Relaxed surfaces of VAgPd6 (Fm-3m)

Miller indices refer to the conventional cell with roughly a = 7.8 Å. A slab's termination, or an adsorbate's site, needn't be the most stable one. Unless it was free, the lattice is the bulk crystal's, which may come from another functional.

A (111) slab (3 Ag, 18 Pd and 3 V atoms, net moment 5.3 μB), relaxed in r2SCAN with the first 8 atoms held:
24
Lattice="5.5486 0 0 -2.7743 4.8052 0 0 0 25.886" pbc="T T F"
Pd 1.387 0.801 11.81
Pd 4.161 0.801 11.81
V 0 3.203 11.81
Pd 2.774 3.203 11.81
Ag 0 0 14.076
Pd 2.774 0 14.076
Pd -1.387 2.403 14.076
Pd 1.387 2.403 14.076
Pd -1.379 2.408 7.243
Pd 1.379 2.408 7.243
Pd 0 4.795 7.243
V 0 0 7.469
Ag 2.774 1.602 9.507
Pd 0 1.618 9.57
Pd -1.373 3.996 9.57
Pd 1.373 3.996 9.57
Pd 0 1.612 16.332
Pd -1.378 3.999 16.332
Pd 1.378 3.999 16.332
V 2.774 1.602 16.468
Pd 1.41 0.814 18.541
Pd 4.139 0.814 18.541
Pd 2.774 3.177 18.541
Ag 0 3.203 18.699

A (100) slab (3 Ag, 18 Pd and 3 V atoms, net moment 5.2 μB), relaxed in r2SCAN with the first 8 atoms held:
24
Lattice="5.5486 0 0 0 5.5486 0 0 0 24.3686" pbc="T T F"
Pd 1.387 1.387 11.203
Pd 4.161 1.387 11.203
Pd 1.387 4.161 11.203
Pd 4.161 4.161 11.203
Ag 0 0 13.165
Pd 2.774 0 13.165
Pd 0 2.774 13.165
V 2.774 2.774 13.165
Pd 1.345 1.345 7.337
Pd 4.203 1.345 7.337
Pd 1.345 4.203 7.337
Pd 4.203 4.203 7.337
V 0 0 9.093
Ag 2.774 2.774 9.219
Pd 2.774 0 9.262
Pd 0 2.774 9.262
Pd 1.406 1.406 15.154
Pd 4.142 1.406 15.154
Pd 1.406 4.142 15.154
Pd 4.142 4.142 15.154
V 0 0 16.771
Pd 2.774 0 17.085
Pd 0 2.774 17.085
Ag 2.774 2.774 17.248

A (110) slab (4 Ag, 24 Pd and 4 V atoms, net moment 6.7 μB), relaxed in r2SCAN with the first 16 atoms held:
32
Lattice="5.5486 0 0 0 7.8469 0 0 0 24.27" pbc="T T F"
Pd 1.387 1.962 10.054
Pd 4.161 1.962 10.054
Pd 1.387 5.885 10.054
Pd 4.161 5.885 10.054
Pd 0 0 11.441
Ag 2.774 0 11.441
Pd 0 3.923 11.441
V 2.774 3.923 11.441
Pd 1.387 1.962 12.829
Pd 4.161 1.962 12.829
Pd 1.387 5.885 12.829
Pd 4.161 5.885 12.829
V 0 0 14.216
Pd 2.774 0 14.216
Ag 0 3.923 14.216
Pd 2.774 3.923 14.216
Pd 1.348 1.757 7.37
Pd 4.2 1.757 7.37
Pd 1.348 6.09 7.37
Pd 4.2 6.09 7.37
Ag 0 3.923 8.507
V 0 0 8.617
Pd 2.774 0 8.736
Pd 2.774 3.923 8.655
Pd 1.4 1.977 15.672
Pd 4.148 1.977 15.672
Pd 1.4 5.869 15.672
Pd 4.148 5.869 15.672
V 2.774 3.923 16.695
Pd 0 0 16.799
Pd 0 3.923 17
Ag 2.774 0 17.055

A (311) slab (5 Ag, 30 Pd and 5 V atoms, net moment 8.2 μB), relaxed in r2SCAN with the first 16 atoms held:
40
Lattice="5.5486 0 0 -2.7743 9.2013 0 0 0 25.2067" pbc="T T F"
Pd 0 0.836 10.829
V 2.774 0.836 10.829
Pd -1.387 5.437 10.829
Pd 1.387 5.437 10.829
Ag 0 3.346 12.012
Pd 2.774 3.346 12.012
Pd -1.387 7.947 12.012
Pd 1.387 7.947 12.012
Pd 1.387 1.255 13.195
Pd 4.161 1.255 13.195
Pd 0 5.855 13.195
V 2.774 5.855 13.195
Pd 1.387 3.764 14.378
Pd 4.161 3.764 14.378
Ag 0 8.365 14.378
Pd 2.774 8.365 14.378
Ag 2.774 2.494 7.216
Pd -0.001 3.002 7.373
Pd -1.337 6.907 7.392
Pd 1.337 6.907 7.392
Pd 2.774 4.905 8.43
Pd 1.408 0.446 8.48
Pd 4.141 0.446 8.481
V 0.001 5.116 8.599
Ag 2.774 7.53 9.628
Pd 1.403 2.892 9.665
Pd 4.144 2.892 9.666
Pd 0 7.58 9.667
Pd 2.774 1.664 15.519
Pd -1.417 6.255 15.512
Pd 1.418 6.255 15.513
V 0.002 1.759 15.569
Pd 0.001 4.297 16.842
Pd -1.388 8.788 16.821
Pd 1.388 8.787 16.821
Ag 2.775 4.207 16.869
V 0 6.787 17.551
Pd 1.33 2.066 17.746
Pd 4.221 2.065 17.745
Pd 2.774 6.728 17.863
